Relaxed surfaces of InYNi2O7 (P4122)

Miller indices refer to the conventional cell with roughly a = 6.9 Å, c = 9.7 Å. A slab's termination, or an adsorbate's site, needn't be the most stable one. Unless it was free, the lattice is the bulk crystal's, which may come from another functional.

A (101) slab (8 In, 16 Ni, 56 O and 8 Y atoms), relaxed in r2SCAN+U with the first 28 atoms held:
88
Lattice="6.8639 0 0 0 11.8906 0 0 0 26.5833" pbc="T T F"
O 3.73 0.822 12.392
O 6.522 0.804 12.37
O 1.711 4.342 12.39
O 0.327 6.75 12.416
O 3.142 6.764 12.443
O 5.153 10.265 12.421
Y 1.673 1.985 12.849
Ni 5.139 1.985 12.849
Ni 1.724 7.93 12.849
In 5.205 7.93 12.849
Ni 0 10.908 12.843
Ni 3.432 10.908 12.842
Ni 0 4.953 12.855
Ni 3.432 4.953 12.856
O 3.73 3.148 13.306
O 6.522 3.166 13.328
O 5.153 5.596 13.277
O 0.327 9.11 13.282
O 3.142 9.096 13.255
O 1.711 11.519 13.308
O 5.167 1.619 14.697
O 0.342 5.104 14.698
O 3.134 5.13 14.708
O 1.697 7.57 14.689
O 3.722 11.123 14.688
O 6.537 11.093 14.684
O 5.221 7.973 14.891
O 1.643 1.943 15.011
O 2.71 11.468 8.277
O 3.738 9.742 8.351
O 2.7 9.038 8.648
O 1.591 10.925 8.551
O 6.564 3.222 9.13
O 5.351 0.111 9.202
O 3.644 3.228 9.167
O 5.165 5.655 9.187
O 1.598 5.906 9.227
O 0.229 8.897 9.297
In 1.637 3.968 9.88
Y 3.598 1.123 9.978
In 6.812 6.849 10.031
In 6.7 1.288 10.068
Ni 5.139 4.033 10.107
Y 3.401 6.711 10.073
Ni 1.639 9.774 10.131
Y 5.366 10.029 10.108
O 1.667 1.921 10.629
O 5.086 7.936 10.8
O 3.12 10.71 10.927
O 0.414 10.821 11.038
O 5.126 2.409 11.072
O 3.693 4.731 11.065
O 6.564 4.775 11.06
O 1.814 8.221 11.057
In 6.822 2.988 15.519
Ni 5.144 0.015 15.629
Ni 1.722 5.927 15.634
Y 5.177 5.92 15.574
In 0.043 8.944 15.563
Y 3.408 8.945 15.616
In 1.642 11.871 15.613
Y 3.445 2.99 15.692
O 5.274 3.921 16.48
O 1.621 9.976 16.457
O 5.201 10.26 16.545
O 3.73 0.833 16.585
O 6.514 0.895 16.629
O 1.693 4.259 16.612
O 3.163 6.699 16.558
O 0.292 6.778 16.574
O 3.716 8.836 18.038
O 1.689 0.411 18.164
O 6.521 8.71 18.172
O 3.337 2.916 18.347
Ni 3.337 7 18.342
Ni 6.769 0.837 18.423
Ni 3.482 0.971 18.351
Ni 1.702 3.962 18.39
O 5.031 6.209 18.351
Ni 0.025 6.883 18.38
Ni 5.133 9.968 18.352
In 5.361 4.056 18.551
Y 1.68 9.933 18.613
O 6.838 2.596 18.739
O 1.71 7.528 18.848
O 0.409 5.14 18.863
O 6.537 11.032 18.923
O 3.811 11.177 18.864

A (110) slab (12 In, 24 Ni, 84 O and 12 Y atoms), relaxed in r2SCAN+U:
132
Lattice="9.7095 0 0 0 9.707 0 0 0 29.9333" pbc="T T F"
O 3.641 0 7.613
O 6.993 0.396 7.898
O 7.976 1.438 7.927
O 9.016 8.269 7.927
O 0.289 9.311 7.898
O 0.934 2.511 8.36
O 6.348 7.196 8.36
In 4.904 0.806 8.93
In 2.379 8.901 8.93
Y 7.599 3.426 9.001
Y 9.393 6.281 9.001
Ni 9.591 1.14 9.079
Ni 7.401 8.567 9.079
Ni 2.188 3.488 9.255
Ni 5.094 6.219 9.255
O 3.641 4.854 9.74
O 3.337 2.243 9.941
O 6.116 2.25 9.903
O 0.995 4.692 9.854
O 6.287 5.015 9.854
O 1.166 7.457 9.903
O 3.945 7.464 9.941
O 8.496 0 9.99
O 1.223 0.517 10.179
O 6.059 9.19 10.179
O 8.948 2.385 10.279
O 8.044 7.322 10.279
O 3.641 0 10.65
O 8.496 4.854 10.566
Y 4.833 3.594 11.177
Y 2.449 6.113 11.177
Ni 2.495 1.253 11.348
Ni 4.787 8.454 11.348
In 7.183 1.134 11.411
Ni 0.027 3.722 11.351
Ni 7.255 5.985 11.351
In 0.099 8.573 11.411
O 1.34 2.573 12.082
O 5.943 7.134 12.082
O 8.496 0 12.549
O 3.695 1.997 12.527
O 6.493 4.773 12.504
O 0.789 4.934 12.504
O 3.641 4.854 12.541
O 3.587 7.71 12.527
O 1.681 0.069 12.572
O 8.539 2.915 12.575
O 8.453 6.792 12.575
O 5.601 9.638 12.572
O 6.132 2.354 12.956
O 1.15 7.353 12.956
Ni 4.867 1.192 13.749
Ni 2.415 8.515 13.749
Y 9.708 1.291 13.755
Ni 7.294 3.622 13.757
In 2.427 3.736 13.756
In 4.855 5.971 13.756
Ni 9.698 6.085 13.757
Y 7.283 8.416 13.755
O 3.641 0 14.53
O 8.496 4.854 14.528
O 4.092 2.455 14.919
O 3.19 7.252 14.919
O 6.068 0.407 14.967
O 8.045 2.455 15.014
O 1.214 2.601 14.967
O 6.068 4.368 14.967
O 1.214 5.339 14.967
O 6.068 7.106 14.967
O 8.947 7.252 15.014
O 1.214 9.3 14.967
O 8.496 0 15.404
O 3.641 4.854 15.405
Ni 7.27 1.192 16.184
Y 2.429 1.291 16.179
Ni 4.843 3.622 16.176
In 0 3.736 16.177
In 7.282 5.971 16.177
Ni 2.439 6.085 16.176
Y 4.853 8.416 16.179
Ni 0.012 8.515 16.184
O 6.004 2.354 16.977
O 1.278 7.353 16.977
O 3.641 0 17.384
O 0.747 0.069 17.362
O 8.442 1.997 17.406
O 3.598 2.915 17.358
O 5.644 4.773 17.43
O 1.638 4.934 17.43
O 8.496 4.854 17.393
O 3.684 6.792 17.358
O 8.55 7.71 17.406
O 6.536 9.638 17.362
O 1.088 2.573 17.851
O 6.194 7.134 17.851
In 4.954 1.134 18.522
In 2.328 8.573 18.522
Ni 9.642 1.253 18.585
Ni 2.4 3.722 18.582
Ni 4.882 5.985 18.582
Ni 7.35 8.454 18.585
Y 7.304 3.594 18.756
Y 9.687 6.113 18.756
O 8.496 0 19.283
O 3.641 4.854 19.367
O 3.189 2.385 19.655
O 4.093 7.322 19.655
O 1.205 0.517 19.754
O 6.078 9.19 19.754
O 3.641 0 19.943
O 6.021 2.25 20.031
O 8.8 2.243 19.993
O 1.261 7.457 20.031
O 8.191 7.464 19.993
O 1.432 4.692 20.079
O 5.85 5.015 20.079
O 8.496 4.854 20.194
Ni 0.239 3.488 20.679
Ni 7.043 6.219 20.679
Ni 2.546 1.14 20.854
Y 4.538 3.426 20.932
Y 2.744 6.281 20.932
Ni 4.736 8.567 20.854
In 7.233 0.806 21.003
In 0.049 8.901 21.003
O 1.493 2.511 21.574
O 5.789 7.196 21.574
O 5.144 0.396 22.035
O 4.161 1.438 22.007
O 3.121 8.269 22.007
O 2.138 9.311 22.035
O 8.496 0 22.32

A (101) slab (8 In, 16 Ni, 56 O and 8 Y atoms), relaxed in r2SCAN+U with the first 37 atoms held:
88
Lattice="6.8639 0 0 0 11.8906 0 0 0 25.1546" pbc="T T F"
O 1.643 5.905 10.291
In 0 1.026 10.886
Y 3.432 1.018 10.897
In 1.659 3.966 10.932
Ni 5.14 3.966 10.932
Ni 1.725 9.912 10.932
Y 5.191 9.912 10.932
In 0 6.906 10.978
Y 3.432 6.914 10.967
O 1.643 2.027 11.572
O 5.221 7.888 11.692
O 5.167 2.352 11.886
O 3.722 4.738 11.896
O 6.537 4.768 11.9
O 1.697 8.291 11.894
O 3.134 10.731 11.876
O 0.342 10.757 11.885
O 3.73 0.822 13.277
O 6.522 0.804 13.255
O 1.711 4.342 13.276
O 0.327 6.75 13.301
O 3.142 6.764 13.328
O 5.153 10.265 13.307
Y 1.673 1.985 13.734
Ni 5.139 1.985 13.734
Ni 0 4.953 13.741
Ni 3.432 4.953 13.741
Ni 1.724 7.93 13.734
In 5.205 7.93 13.734
Ni 0 10.908 13.728
Ni 3.432 10.908 13.727
O 3.142 9.096 14.14
O 3.73 3.148 14.191
O 6.522 3.166 14.214
O 5.153 5.596 14.162
O 0.327 9.11 14.167
O 1.711 11.519 14.193
O 5.14 2.365 7.683
O 3.765 4.757 7.745
O 6.502 4.756 7.726
O 1.72 8.338 7.746
O 0.347 10.704 7.686
O 3.105 10.705 7.703
In 5.193 0.018 8.032
Y 1.678 5.938 8.053
Ni 3.486 2.993 8.199
Ni 6.798 2.993 8.184
Ni 5.136 5.88 8.229
Ni 0.055 8.967 8.211
Ni 3.382 8.968 8.22
Ni 1.725 11.828 8.176
O 3.158 1.148 8.418
O 0.297 1.16 8.37
O 5.157 9.603 8.427
O 1.704 3.608 8.464
O 3.709 7.103 8.506
O 6.554 7.118 8.46
O 6.552 3.134 9.992
O 3.695 3.191 10.004
O 5.188 5.612 10.026
O 0.323 9.04 10.014
O 3.16 9.096 10.028
O 1.679 11.556 9.989
O 5.227 0.051 10.113
O 5.142 1.622 15.535
O 0.328 5.125 15.536
O 1.723 7.592 15.529
O 3.716 11.079 15.525
O 6.55 11.101 15.519
O 3.144 5.108 15.556
O 5.201 7.983 15.776
O 1.64 1.947 15.906
Ni 1.731 5.966 16.459
In 0.008 8.994 16.521
Ni 5.128 11.878 16.451
In 6.835 2.974 16.599
Y 5.193 5.923 16.608
Y 3.374 8.954 16.617
In 1.62 11.865 16.591
Y 3.474 2.958 16.653
O 1.608 9.973 17.342
O 3.641 0.743 17.364
O 6.536 0.84 17.396
O 5.233 3.921 17.405
O 1.676 4.303 17.382
O 3.186 6.784 17.372
O 0.323 6.878 17.355
O 5.172 10.226 17.368

A (100) slab (8 In, 16 Ni, 56 O and 8 Y atoms), relaxed in r2SCAN+U with the first 32 atoms held:
88
Lattice="6.8639 0 0 0 9.7095 0 0 0 29.0421" pbc="T T F"
O 5.167 0.768 13.145
O 1.697 4.087 13.145
Ni 0 7.282 13.132
Ni 3.432 7.282 13.131
O 1.643 1.214 13.213
In 0 2.427 13.196
Y 3.432 2.427 13.183
O 5.221 3.641 13.213
O 5.153 6.514 13.159
O 1.711 8.05 13.159
O 3.142 6.041 14.514
O 0.327 6.068 14.528
O 3.722 8.523 14.514
O 6.537 8.496 14.528
In 1.659 0 14.856
Ni 5.14 0 14.856
Ni 1.724 4.855 14.856
In 5.205 4.855 14.856
O 3.722 1.186 15.197
O 6.537 1.214 15.183
O 0.327 3.641 15.183
O 3.142 3.668 15.197
O 5.221 6.068 16.498
In 0 7.282 16.515
Y 3.432 7.282 16.529
O 1.643 8.496 16.498
O 1.711 1.66 16.553
Ni 0 2.427 16.579
Ni 3.432 2.427 16.58
O 5.153 3.195 16.553
O 1.697 5.622 16.567
O 5.167 8.942 16.567
O 3.356 5.725 7.849
O 6.705 8.757 7.832
In 1.502 0.383 8.115
O 6.5 1.535 8.115
O 3.106 3.266 8.097
In 5.017 4.438 8.114
Ni 5.326 0.14 8.307
Ni 1.95 4.654 8.336
O 3.663 0.917 8.382
O 0.284 3.855 8.376
O 5.377 6.022 9.526
O 1.809 8.55 9.548
Ni 3.393 2.314 9.679
Ni 6.826 2.508 9.691
O 1.515 5.795 9.685
Y 3.414 7.107 9.691
In 6.854 7.45 9.702
O 5.01 8.793 9.731
O 1.66 1.72 9.754
O 5.1 3.112 9.763
O 6.518 1.172 11.043
O 3.117 3.69 11.024
O 3.7 1.196 11.166
O 0.306 3.617 11.168
Ni 1.686 4.879 11.429
Y 5.23 4.89 11.426
Y 1.713 9.671 11.435
Ni 5.11 9.681 11.436
O 3.133 6.054 11.713
O 6.533 8.48 11.711
O 0.328 6.105 11.761
O 3.724 8.467 11.751
O 3.732 1.203 17.992
O 0.349 3.676 17.952
O 6.481 1.251 18.075
O 3.101 3.612 18.098
Ni 1.731 4.908 18.265
Ni 5.113 9.668 18.281
Y 5.135 4.897 18.441
O 0.332 6.104 18.414
O 3.697 8.514 18.431
Y 1.598 9.671 18.449
O 3.164 6.065 18.622
O 6.531 8.497 18.656
In 0.066 2.588 19.784
Y 3.492 2.301 19.899
Ni 0.177 7.13 19.87
Ni 3.607 7.43 19.863
O 5.254 6.56 20.02
O 1.813 8 20.018
O 1.384 4.518 20.127
O 4.698 0.316 20.155
O 1.592 1.406 20.221
O 5.218 3.498 20.217
O 1.101 5.656 20.838
O 4.459 8.877 20.863

A (112) slab (12 In, 24 Ni, 84 O and 12 Y atoms), relaxed in r2SCAN+U with the first 60 atoms held:
132
Lattice="9.707 0 0 0 13.7295 0 0 0 25.3288" pbc="T T F"
O 7.263 2.254 10.802
O 4.854 2.904 10.783
O 4.863 5.682 10.807
O 7.244 6.344 10.814
O 7.297 9.133 10.788
O 4.854 9.739 10.813
O 4.844 12.57 10.783
O 7.317 13.17 10.775
In 3.68 0.889 11.082
Ni 8.5 0.865 11.106
Ni 3.635 4.297 11.107
Y 8.463 4.314 11.089
Y 3.61 7.704 11.132
Ni 8.488 7.721 11.115
In 8.534 11.129 11.139
Ni 3.646 11.153 11.115
O 0 2.279 11.409
O 2.444 2.885 11.433
O 2.39 5.674 11.407
O 0.01 6.336 11.414
O 0 9.114 11.438
O 2.41 9.764 11.419
O 2.463 12.577 11.446
O 9.697 13.177 11.438
O 1.98 0.867 12.782
O 4.854 0.934 12.754
O 7.727 0.906 12.82
Ni 1.207 2.581 12.823
In 6.027 2.605 12.799
O 0.421 4.293 12.827
O 4.391 4.293 12.827
O 7.176 4.293 12.827
Ni 1.207 6.005 12.831
O 7.727 7.681 12.833
Ni 1.219 9.438 12.831
Y 6.097 9.42 12.848
O 0.463 11.158 12.827
O 4.432 11.158 12.827
O 7.384 11.158 12.827
Ni 1.219 12.878 12.823
Y 6.097 12.896 12.805
In 6.027 5.981 12.855
O 1.98 7.719 12.872
O 4.854 7.652 12.9
O 0.01 2.25 14.24
O 2.39 2.913 14.246
O 2.444 5.701 14.221
O 0 6.308 14.245
O 9.697 9.139 14.216
O 2.463 9.739 14.208
O 2.41 12.552 14.235
O 0 13.202 14.216
Y 3.61 0.883 14.522
Ni 8.488 0.865 14.539
Ni 3.635 4.29 14.547
Ni 8.5 7.722 14.547
Ni 3.646 11.163 14.539
In 8.534 11.187 14.515
Y 8.463 4.272 14.565
In 3.68 7.698 14.571
O 8.847 6.128 6.949
O 3.017 12.812 7.271
O 9.219 2.427 7.471
In 8.415 4.294 7.646
Y 4.203 7.861 7.729
In 4.061 0.732 7.806
O 4.927 2.592 7.761
O 5.013 5.919 7.8
Y 7.921 11.133 7.771
Ni 8.256 0.952 7.926
Ni 8.269 7.518 7.883
O 4.903 9.901 7.935
Ni 3.856 11.355 7.915
O 7.182 13.178 7.851
O 7.318 9.05 7.983
Ni 4.355 4.271 8.091
O 2.455 7.777 9.027
O 6.912 4.258 9.107
O 9.64 11.059 9.098
O 2.916 4.353 9.23
O 9.345 0.72 9.339
O 2.538 0.928 9.276
Ni 6.134 2.462 9.33
O 0.077 4.479 9.273
Ni 6.153 6.064 9.346
O 9.389 7.73 9.293
O 2.762 11.033 9.312
O 5.365 0.784 9.446
Ni 6.083 9.449 9.43
Ni 6.045 12.829 9.411
Y 1.136 2.579 9.482
O 5.364 7.749 9.477
O 6.785 11.15 9.5
In 1.263 6.077 9.616
Y 1.307 12.845 9.553
In 1.174 9.411 9.653
O 7.261 2.24 14.73
O 4.825 12.57 14.75
O 4.822 2.883 14.809
O 4.835 5.683 14.803
O 7.281 6.341 14.793
O 7.392 9.165 14.835
O 4.797 9.749 14.821
O 7.33 13.151 14.836
In 1.164 12.924 16.028
Ni 6.129 2.522 16.085
In 1.191 2.557 16.074
Y 1.258 6.002 16.116
Ni 6.093 9.418 16.055
Y 1.209 9.453 16.071
Ni 5.997 12.8 16.102
O 5.363 0.854 16.163
O 6.79 4.266 16.185
Ni 6.057 6.006 16.152
O 5.372 7.768 16.172
O 6.753 11.127 16.182
O 9.095 0.883 16.335
O 3.022 4.3 16.342
O 9.225 7.693 16.33
O 2.45 7.758 16.296
O 2.981 11.215 16.344
O 0.054 11.281 16.291
O 2.232 0.865 16.392
O 0.133 4.2 16.386
O 7.931 0.88 17.26
O 4.253 4.345 17.33
O 4.139 11.205 17.282
O 7.44 2.101 17.358
O 7.896 7.627 17.397
O 4.667 12.416 17.368
O 4.733 5.544 17.452
O 7.396 6.461 17.47
